Relaxed surfaces of Mo9Se11 (P63/m)

Miller indices refer to the conventional cell with roughly a = 9.4 Å, c = 12.1 Å. A slab's termination, or an adsorbate's site, needn't be the most stable one. Unless it was free, the lattice is the bulk crystal's, which may come from another functional.

A (10-10) slab with O added as an adsorbate (Mo36OSe44), relaxed in r2SCAN with the first 40 atoms held:
81
Lattice="9.5587 0 0 0 12.1918 0 0 0 30.9723" pbc="T T F"
Se 6.059 3.048 6.089
Se 3.076 0.934 6.261
Se 3.076 5.162 6.261
Mo 5.31 0.811 7.351
Mo 5.31 5.285 7.351
Mo 3.858 3.048 7.514
Se 7.709 0.901 8.37
Se 7.709 5.195 8.37
Se 4.813 7.333 8.645
Se 4.813 10.954 8.645
Mo 6.277 3.048 8.674
Se 1.235 7.04 8.741
Se 1.235 11.248 8.741
Mo 3.234 0.794 8.864
Mo 3.234 5.302 8.864
Se 1.782 3.048 9.043
Se 7.863 9.144 9.015
Mo 5.639 0.764 9.973
Mo 5.639 5.332 9.973
Mo 0.66 9.144 10.085
Mo 4.045 3.048 10.232
Mo 8.643 6.839 10.245
Mo 8.643 11.449 10.245
Se 6.431 3.048 11.221
Se 2.948 9.144 11.241
Mo 1.495 6.841 11.294
Mo 1.495 11.447 11.294
Se 3.524 0.923 11.47
Se 9.526 1.259 11.488
Se 9.526 4.837 11.488
Se 3.524 5.173 11.47
Mo 7.997 9.144 11.567
Se 6.565 7.041 11.778
Se 6.565 11.247 11.778
Mo 0.827 9.144 12.732
Mo 8.923 6.842 12.884
Mo 8.923 11.446 12.884
Se 1.728 7.065 13.907
Se 1.728 11.222 13.907
Se 8.233 9.144 14.146
Se 1.355 3.047 14.34
Se 7.844 0.98 14.562
Se 7.86 5.118 14.566
Mo 0.664 0.774 15.614
Mo 0.648 5.361 15.589
Mo 8.755 3.043 15.748
Se 3.031 0.911 16.705
Se 3.019 5.167 16.69
Mo 1.585 3.059 16.919
Se 6.094 7.039 17.012
Se 0.07 7.356 16.985
Se 0.081 10.943 17.047
Se 6.058 11.273 16.982
Mo 8.111 0.745 17.158
Mo 8.094 5.335 17.188
Se 6.64 3.042 17.258
Se 3.153 9.127 17.292
Mo 0.962 0.772 18.242
Mo 0.941 5.358 18.242
Mo 5.55 9.16 18.306
Mo 8.928 3.037 18.403
Mo 3.964 6.867 18.53
Mo 3.94 11.387 18.507
Se 1.728 3.059 19.478
Se 7.822 9.171 19.513
Mo 6.364 6.891 19.607
Mo 6.312 11.361 19.59
Se 8.371 0.894 19.736
Se 8.38 5.157 19.747
Se 4.826 4.863 19.825
Se 4.732 1.128 19.912
Mo 3.338 9.205 19.85
Se 1.881 7.06 20.075
Se 1.902 11.309 20.141
Mo 5.723 9.177 21.027
Mo 4.274 6.929 21.087
Mo 3.957 11.692 21.708
Se 6.558 7.072 22.174
Se 6.405 11.322 22.194
Se 3.533 9.211 22.428
O 3.339 0.367 23.002
